Relaxed surfaces of Ti3C2Pd2 (R-3m)

Miller indices refer to the conventional cell with roughly a = 3.0 Å, c = 33.3 Å. A slab's termination, or an adsorbate's site, needn't be the most stable one. Unless it was free, the lattice is the bulk crystal's, which may come from another functional.

A (0001) slab with F added as an adsorbate (C8FPd8Ti12), relaxed in r2SCAN with the first 16 atoms held:
29
Lattice="6.0405 0 0 -3.0202 5.2312 0 0 0 23.6432" pbc="T T F"
Pd 0 0 6.156
Pd 3.02 0 6.156
Pd -1.51 2.616 6.156
Pd 1.51 2.616 6.156
Ti 0 1.744 8.163
Ti 3.02 1.744 8.163
Ti -1.51 4.359 8.163
Ti 1.51 4.359 8.163
C 1.51 0.872 9.274
C 4.53 0.872 9.274
C 0 3.487 9.274
C 3.02 3.487 9.274
Ti 0 0 10.572
Ti 3.02 0 10.572
Ti -1.51 2.616 10.572
Ti 1.51 2.616 10.572
C 0 1.743 11.865
C 3.021 1.743 11.865
C -1.51 4.359 11.866
C 1.51 4.36 11.865
Ti 1.51 0.875 12.978
Ti 4.53 0.872 13.018
Ti 0.003 3.486 12.978
Ti 3.018 3.486 12.978
Pd 1.51 2.615 14.98
Pd -1.51 2.679 15.006
Pd -2.966 5.199 15.006
Pd -0.055 5.199 15.006
F -1.509 4.36 16.607

A (0001) slab with F added as an adsorbate (C8FPd8Ti12), relaxed in r2SCAN with the first 16 atoms held:
29
Lattice="6.0405 0 0 -3.0202 5.2312 0 0 0 23.6432" pbc="T T F"
Pd 0 0 6.156
Pd 3.02 0 6.156
Pd -1.51 2.616 6.156
Pd 1.51 2.616 6.156
Ti 0 1.744 8.163
Ti 3.02 1.744 8.163
Ti -1.51 4.359 8.163
Ti 1.51 4.359 8.163
C 1.51 0.872 9.274
C 4.53 0.872 9.274
C 0 3.487 9.274
C 3.02 3.487 9.274
Ti 0 0 10.572
Ti 3.02 0 10.572
Ti -1.51 2.616 10.572
Ti 1.51 2.616 10.572
C -0.001 1.745 11.867
C 3.022 1.745 11.867
C -1.51 4.358 11.867
C 1.51 4.359 11.859
Ti 1.51 0.872 12.965
Ti 4.53 0.857 12.996
Ti 0.013 3.495 12.996
Ti 3.008 3.495 12.996
Pd 0.048 0.028 15
Pd 2.972 0.028 15
Pd -1.51 2.616 14.995
Pd 1.51 2.56 15
F 1.51 0.872 16.607

A (0001) slab with F added as an adsorbate (C8FPd8Ti12), relaxed in r2SCAN with the first 16 atoms held:
29
Lattice="6.0405 0 0 -3.0202 5.2312 0 0 0 23.6432" pbc="T T F"
Pd 0 0 6.156
Pd 3.02 0 6.156
Pd -1.51 2.616 6.156
Pd 1.51 2.616 6.156
Ti 0 1.744 8.163
Ti 3.02 1.744 8.163
Ti -1.51 4.359 8.163
Ti 1.51 4.359 8.163
C 1.51 0.872 9.274
C 4.53 0.872 9.274
C 0 3.487 9.274
C 3.02 3.487 9.274
Ti 0 0 10.572
Ti 3.02 0 10.572
Ti -1.51 2.616 10.572
Ti 1.51 2.616 10.572
C 0 1.746 11.862
C 3.02 1.744 11.864
C -1.508 4.358 11.862
C 1.508 4.358 11.862
Ti 1.496 0.864 12.996
Ti 4.545 0.864 12.996
Ti 0 3.487 12.983
Ti 3.02 3.504 12.996
Pd 0 0 14.981
Pd -1.505 2.618 15.005
Pd 1.505 2.618 15.005
Pd 0 5.226 15.005
F 0 0 16.967
